Relaxed point defects in Sr3Ba5Ca8Si8 (Pm)

Each is one defect in a periodic cell, named by the atoms that it adds and removes. Nearby atoms may have rearranged, and its site needn't be the most stable one. Unless it was free, the lattice is the bulk crystal's, which may come from another functional.

Sr in place of one Si atom (Ba10Ca16Si15Sr7, charge -1, atomic moments summing to 0.3 μB), relaxed in r2SCAN+rVV10:
48
Lattice="-8.3373 0 -9.0908 8.3706 0 -9.0923 8.354 -10.0032 -0.0008" pbc="T T T"
Sr -0.152 -2.404 -15.289
Sr 7.947 -7.856 -15.223
Si 2.469 -5.001 -14.657
Si 2.28 -0.009 -14.601
Ca 5.627 -5.012 -14.265
Ca -3.033 -0.085 -14.28
Ca 3.012 -7.503 -12.978
Ca 3.043 -2.495 -13
Si -2.265 -2.496 -12.698
Si 6.083 -7.596 -12.628
Si 6.113 -2.419 -12.641
Ba 0.203 -4.988 -12.3
Sr 8.589 -9.991 -12.045
Ba 8.529 -5.008 -11.822
Ba 4.405 -9.947 -10.651
Ba 4.422 -0.035 -10.673
Ba 4.433 -5.022 -10.648
Si 1.877 -2.366 -10.267
Si 1.866 -7.581 -10.212
Si 10.255 -7.539 -9.973
Ca -1.116 -7.5 -9.766
Ca -1.124 -2.47 -9.788
Ca 7.235 -7.532 -9.73
Ca 7.24 -2.49 -9.737
Ca 1.192 -4.944 -9.021
Ca 1.254 -9.955 -8.421
Ca 1.271 -0.049 -8.417
Ca 9.604 -4.997 -8.328
Si 6.553 -9.967 -8.067
Si 6.625 -5 -8.064
Si 6.547 -0.034 -8.067
Si -1.592 -4.981 -8
Ba 3.977 -2.546 -7.537
Ba 12.366 -7.532 -7.418
Ba 3.977 -7.444 -7.447
Ba -4.335 -2.476 -7.422
Sr 8.201 -7.606 -6.201
Sr -0.369 -2.184 -6.152
Sr 1.497 -5.064 -5.899
Si 10.591 -9.988 -5.47
Ca 5.353 -9.939 -5.203
Ca 5.493 -5.015 -5.206
Ca 2.975 -7.603 -3.716
Ca 2.935 -2.416 -3.729
Si 6.127 -7.52 -3.596
Sr 8.554 -9.983 -2.94
Ba 4.459 -5.007 -1.528
Si 1.898 -2.473 -0.878

Ca in place of one Si atom (Ba10Ca17Si15Sr6, charge +2, atomic moments summing to 0.6 μB), loosely relaxed in r2SCAN+rVV10:
48
Lattice="-8.3373 0 -9.0908 8.3706 0 -9.0923 8.354 -10.0032 -0.0008" pbc="T T T"
Sr 7.952 -7.925 -15.256
Sr -0.184 -2.437 -15.28
Si 10.599 -9.99 -14.598
Si 2.451 -5.001 -14.64
Ca 5.561 -5.005 -14.269
Ca -3.029 -0.082 -14.257
Ca 2.99 -7.519 -12.957
Ca 2.997 -2.49 -12.952
Ca 11.285 -7.596 -12.808
Si 6.101 -7.574 -12.653
Si -2.307 -2.531 -12.678
Si 6.104 -2.435 -12.655
Ba 0.147 -4.994 -12.335
Sr 0.216 -0.025 -12.027
Ba 8.575 -4.978 -11.904
Ba 12.786 -9.985 -10.676
Ba 4.489 -5.02 -10.703
Ba -3.925 -0.024 -10.692
Si 1.893 -7.634 -10.174
Si 1.883 -2.377 -10.174
Si 10.254 -7.502 -9.972
Ca 7.236 -7.531 -9.76
Ca -1.098 -2.5 -9.762
Ca 7.234 -2.492 -9.757
Ca -1.096 -7.518 -9.747
Ca 1.263 -5.003 -9.093
Ca 9.592 -9.987 -8.441
Ca -7.111 -0.016 -8.442
Ca 9.562 -4.997 -8.304
Si 6.521 -9.969 -8.066
Si 6.557 -5.004 -8.05
Si 6.525 -0.055 -8.067
Si -1.423 -5.008 -7.876
Ba 4.066 -7.583 -7.531
Ba 4.021 -2.447 -7.527
Ba 12.347 -7.507 -7.388
Ba -4.367 -2.501 -7.409
Sr 8.142 -7.592 -6.191
Sr -0.376 -2.119 -6.172
Ca 1.454 -5.063 -5.977
Si 2.224 -0.025 -5.496
Ca 5.328 -9.957 -5.159
Ca 5.388 -5.013 -5.232
Ca 2.897 -2.436 -3.737
Si 6.051 -7.488 -3.585
Sr 0.202 -0.008 -2.938
Ba 4.46 -5.007 -1.45
Si 1.887 -2.518 -0.895

Ca in place of one Si atom (Ba10Ca17Si15Sr6, charge +4), relaxed in r2SCAN+rVV10:
48
Lattice="-8.3373 0 -9.0908 8.3706 0 -9.0923 8.354 -10.0032 -0.0008" pbc="T T T"
Sr 7.923 -7.853 -15.339
Sr -0.152 -2.379 -15.273
Si 10.596 -9.927 -14.62
Si 2.409 -5 -14.623
Ca 5.521 -5.003 -14.296
Ca -3.003 -0.045 -14.27
Ca 2.977 -7.539 -12.969
Ca 2.992 -2.458 -12.98
Ca 11.398 -7.725 -12.731
Si 6.123 -7.548 -12.672
Si -2.3 -2.514 -12.709
Si 6.125 -2.455 -12.673
Ba 0.207 -4.994 -12.251
Sr 8.555 -9.973 -12.052
Ba 8.334 -4.99 -11.665
Ba 4.448 -9.979 -10.686
Ba 4.385 -5.006 -10.734
Ba 4.443 -0.049 -10.651
Si 1.882 -2.433 -10.152
Si 1.889 -7.574 -10.134
Si 10.234 -7.513 -10.009
Ca -1.149 -7.526 -9.808
Ca -1.145 -2.485 -9.811
Ca 7.216 -7.591 -9.725
Ca 7.206 -2.439 -9.724
Ca 1.135 -4.994 -8.976
Ca 1.236 -9.989 -8.461
Ca 1.238 -0.012 -8.455
Ca 9.551 -4.994 -8.281
Si 6.527 -5.004 -8.12
Si -1.824 -0.001 -8.075
Si 6.519 -0.018 -8.078
Si -1.609 -5.005 -7.976
Ba 4.129 -7.649 -7.521
Ba 4.098 -2.386 -7.505
Ba 12.326 -7.482 -7.429
Ba -4.366 -2.523 -7.444
Sr 8.195 -7.629 -6.18
Sr -0.393 -2.207 -6.236
Ca 1.748 -5.119 -5.801
Si 2.22 -0.068 -5.501
Ca 5.61 -5.009 -5.251
Ca 5.365 -9.989 -5.181
Ca 2.971 -2.34 -3.665
Si 6.072 -7.501 -3.628
Sr 0.176 -0.036 -2.959
Ba 4.427 -5.006 -1.522
Si 1.859 -2.512 -0.91

Ca in place of one Si atom (Ba10Ca17Si15Sr6, charge -2), relaxed in r2SCAN+rVV10:
48
Lattice="-8.3373 0 -9.0908 8.3706 0 -9.0923 8.354 -10.0032 -0.0008" pbc="T T T"
Sr 8.178 -7.582 -15.343
Sr -0.116 -2.405 -15.134
Si 2.381 -5.014 -14.674
Si 2.256 -0.042 -14.606
Ca 5.468 -5.014 -14.409
Ca -2.887 -0.014 -14.309
Ca 3.009 -7.513 -12.994
Ca 3.035 -2.473 -12.978
Si 6.138 -7.532 -12.845
Si 6.132 -2.474 -12.84
Si -2.248 -2.359 -12.558
Ba 8.638 -4.996 -12.201
Ba 0.29 -4.988 -12.063
Sr 0.243 -0.028 -12.055
Ba 4.372 -5.015 -10.944
Ba 4.396 -9.976 -10.635
Ba 4.414 -0.077 -10.627
Si 1.866 -7.572 -10.111
Si 10.207 -7.518 -10.105
Si 1.843 -2.43 -10.131
Ca 7.172 -7.579 -9.952
Ca 7.161 -2.473 -9.932
Ca -1.129 -7.508 -9.799
Ca -1.132 -2.509 -9.765
Ca 9.521 -9.955 -8.453
Ca 1.399 -4.978 -8.459
Ca -7.209 -0.085 -8.474
Ca 9.379 -4.998 -8.439
Si 14.912 -9.986 -8.08
Si -1.659 -5.014 -8.076
Si -1.796 -0.033 -8.072
Ca 5.704 -4.996 -7.884
Ba 12.327 -7.516 -7.46
Ba -4.368 -2.506 -7.492
Ba 3.832 -7.772 -7.356
Ba 3.919 -2.267 -7.393
Sr -0.184 -2.443 -6.243
Sr 8.181 -7.608 -6.068
Si 2.609 -4.999 -5.628
Si 10.605 -9.983 -5.503
Ca -2.915 -0.023 -5.228
Ca 5.471 -4.948 -4.716
Ca 3.014 -2.463 -3.851
Ca 3.003 -7.544 -3.821
Si 6.078 -7.609 -3.544
Sr 8.572 -10.001 -2.999
Ba 4.341 -5.04 -1.369
Si 1.844 -2.528 -1.026

Ca in place of one Si atom (Ba10Ca17Si15Sr6, charge -4), relaxed in r2SCAN+rVV10:
48
Lattice="-8.3373 0 -9.0908 8.3706 0 -9.0923 8.354 -10.0032 -0.0008" pbc="T T T"
Sr 8.036 -7.657 -15.263
Sr -0.105 -2.406 -15.306
Si 2.41 -5.007 -14.623
Si 2.285 -0.098 -14.554
Ca 5.562 -5.014 -14.299
Ca -2.991 -0.028 -14.339
Ca 2.995 -7.48 -12.971
Ca 3.014 -2.524 -12.928
Ca 11.399 -7.736 -12.763
Si 6.05 -7.568 -12.667
Si 6.076 -2.452 -12.665
Si -2.219 -2.432 -12.749
Ba 0.224 -4.97 -12.173
Sr 8.558 -9.982 -12.063
Ba 8.568 -4.99 -11.944
Ba 4.387 -9.837 -10.6
Ba 4.442 -0.143 -10.597
Ba 4.392 -5.041 -10.544
Si 1.82 -7.564 -10.156
Si 1.741 -2.455 -10.162
Si 10.198 -7.577 -9.997
Ca -1.204 -7.527 -9.824
Ca 7.219 -7.493 -9.76
Ca -1.259 -2.466 -9.838
Ca 7.224 -2.533 -9.779
Ca 1.022 -5.007 -8.758
Ca 1.256 -9.93 -8.393
Ca 9.618 -5.017 -8.361
Ca 1.214 -0.042 -8.408
Si -1.914 -5.001 -8.167
Si 6.545 -9.967 -8.079
Si 6.671 -5.012 -8.099
Si 6.606 -0.004 -8.086
Ba 4.012 -2.49 -7.616
Ba 12.363 -7.528 -7.497
Ba -4.356 -2.479 -7.458
Ba 4.006 -7.445 -7.334
Sr 8.214 -7.62 -6.204
Sr -0.364 -2.315 -6.21
Ca 2.194 -4.969 -5.632
Si 10.582 -9.941 -5.494
Ca 5.686 -4.992 -5.236
Ca -2.98 -0.012 -5.217
Si 6.164 -7.576 -3.654
Ca 3.018 -2.259 -3.689
Sr 8.536 -9.987 -2.947
Ba 4.332 -5.039 -1.699
Si 1.863 -2.451 -0.892

Ca in place of one Si atom (Ba10Ca17Si15Sr6, charge +3, atomic moments summing to 0.3 μB), relaxed in r2SCAN+rVV10:
48
Lattice="-8.3373 0 -9.0908 8.3706 0 -9.0923 8.354 -10.0032 -0.0008" pbc="T T T"
Sr 7.934 -7.963 -15.311
Sr -0.193 -2.434 -15.273
Si 10.597 -9.941 -14.603
Si 2.468 -5.009 -14.633
Ca 5.569 -5.011 -14.278
Ca -3.031 -0.097 -14.261
Ca 3.001 -7.531 -12.971
Ca 3.007 -2.486 -12.97
Si 6.15 -7.571 -12.669
Si -2.307 -2.539 -12.681
Si 6.156 -2.449 -12.677
Ba 0.156 -4.993 -12.338
Sr 8.593 -10.001 -12.031
Ba 8.468 -4.993 -11.676
Ba 12.784 -9.986 -10.683
Ba 4.469 -5.013 -10.726
Ba -3.92 -0.02 -10.693
Si 1.898 -7.638 -10.197
Si 1.893 -2.383 -10.193
Si 10.257 -7.505 -9.981
Ca -1.092 -7.515 -9.773
Ca -1.089 -2.507 -9.781
Ca 7.226 -7.565 -9.725
Ca 7.218 -2.457 -9.722
Ca 1.275 -5.009 -9.086
Ca 9.61 -9.992 -8.452
Ca -7.1 -0.01 -8.455
Ca 9.574 -4.998 -8.268
Si 6.515 -9.971 -8.074
Si 6.563 -5.006 -8.074
Si 6.511 -0.047 -8.076
Si -1.415 -5.009 -7.883
Ba 4.02 -2.447 -7.551
Ba 4.045 -7.573 -7.541
Ba 12.345 -7.516 -7.397
Ba -4.358 -2.495 -7.407
Sr 8.137 -7.583 -6.186
Sr -0.412 -2.07 -6.231
Ca 1.325 -5.035 -5.957
Si 2.223 -0.086 -5.492
Ca 5.323 -9.938 -5.167
Ca 5.409 -5.011 -5.246
Ca 2.951 -7.58 -3.697
Ca 2.936 -2.454 -3.682
Si 6.045 -7.477 -3.595
Sr 0.21 -0.032 -2.94
Ba 4.474 -5.009 -1.439
Si 1.884 -2.521 -0.878

Ca in place of one Si atom (Ba10Ca17Si15Sr6, charge +1, atomic moments summing to 0.3 μB), relaxed in r2SCAN+rVV10:
48
Lattice="-8.3373 0 -9.0908 8.3706 0 -9.0923 8.354 -10.0032 -0.0008" pbc="T T T"
Sr -0.206 -2.433 -15.278
Sr 7.963 -7.905 -15.224
Si 2.456 -4.998 -14.645
Si 2.253 -0.012 -14.597
Ca 5.576 -5.006 -14.255
Ca -3.036 -0.084 -14.26
Ca 2.985 -7.504 -12.949
Ca 3.005 -2.503 -12.946
Ca 11.28 -7.6 -12.831
Si -2.28 -2.51 -12.662
Si 6.074 -7.584 -12.634
Si 6.096 -2.43 -12.643
Ba 0.137 -4.996 -12.355
Sr 0.218 -0.019 -12.038
Ba 8.578 -4.986 -11.903
Ba 4.488 -5.007 -10.668
Ba -3.926 -0.028 -10.703
Ba 4.425 -0.002 -10.665
Si 1.88 -7.65 -10.169
Si 1.871 -2.371 -10.178
Si 10.261 -7.513 -9.982
Ca -1.105 -7.529 -9.753
Ca 7.241 -7.522 -9.755
Ca -1.107 -2.487 -9.751
Ca 7.224 -2.5 -9.744
Ca 1.237 -5.004 -9.136
Ca 9.592 -9.989 -8.432
Ca -7.116 -0.017 -8.428
Ca 9.575 -5.002 -8.321
Si 6.527 -9.962 -8.063
Si 6.524 -0.046 -8.064
Si 6.587 -5.004 -8.03
Si -1.454 -5.01 -7.906
Ba 4.046 -7.578 -7.518
Ba 4.009 -2.477 -7.503
Ba 12.344 -7.509 -7.385
Ba -4.35 -2.491 -7.39
Sr 8.145 -7.588 -6.189
Sr -0.373 -2.136 -6.153
Ca 1.513 -5.055 -6.05
Si 10.578 -9.991 -5.495
Ca 5.331 -9.956 -5.16
Ca 5.387 -5 -5.199
Ca 2.891 -2.467 -3.795
Si 6.063 -7.502 -3.581
Sr 8.551 -9.993 -2.941
Ba 4.467 -5 -1.48
Si 1.898 -2.513 -0.904

Ca in place of one Si atom (Ba10Ca17Si15Sr6, charge -1, atomic moments summing to 0.3 μB), relaxed in r2SCAN+rVV10:
48
Lattice="-8.3373 0 -9.0908 8.3706 0 -9.0923 8.354 -10.0032 -0.0008" pbc="T T T"
Sr 8.179 -7.574 -15.328
Sr -0.103 -2.351 -15.143
Si 2.335 -5.001 -14.596
Si 2.247 -0.013 -14.599
Ca 5.459 -5.02 -14.416
Ca 5.433 -9.996 -14.335
Ca 2.993 -7.538 -13.011
Ca 3.024 -2.446 -12.98
Si 6.131 -7.532 -12.831
Si 6.137 -2.496 -12.826
Si -2.226 -2.377 -12.614
Ba 8.625 -5.012 -12.178
Sr 0.23 -0.013 -12.051
Ba 0.256 -4.985 -12.007
Ba 4.304 -5.002 -10.981
Ba -3.957 -0.007 -10.677
Ba 4.416 -0.021 -10.638
Si 1.866 -7.6 -10.136
Si 10.174 -7.509 -10.093
Si 1.848 -2.426 -10.139
Ca 7.167 -7.608 -9.952
Ca 7.192 -2.423 -9.962
Ca -1.121 -7.527 -9.781
Ca -1.139 -2.514 -9.769
Ca 9.517 -9.959 -8.456
Ca 1.414 -5.012 -8.451
Ca -7.172 -0.06 -8.467
Ca 9.527 -4.978 -8.398
Si -1.641 -5.012 -8.062
Si -1.808 -0.012 -8.088
Si 6.565 -0.031 -8.073
Ca 5.782 -4.929 -7.944
Ba 12.345 -7.442 -7.511
Ba -4.355 -2.559 -7.501
Ba 3.86 -7.715 -7.393
Ba 3.86 -2.286 -7.422
Sr -0.194 -2.465 -6.238
Sr 8.194 -7.63 -6.06
Si 2.585 -5.009 -5.581
Si 2.23 0 -5.514
Ca -2.934 -0.041 -5.233
Ca 5.453 -5.01 -4.685
Ca 3.004 -7.536 -3.827
Ca 3.009 -2.49 -3.833
Si 6.098 -7.648 -3.529
Sr 8.573 -9.991 -2.982
Ba 4.338 -5.064 -1.332
Si 1.841 -2.509 -1.019
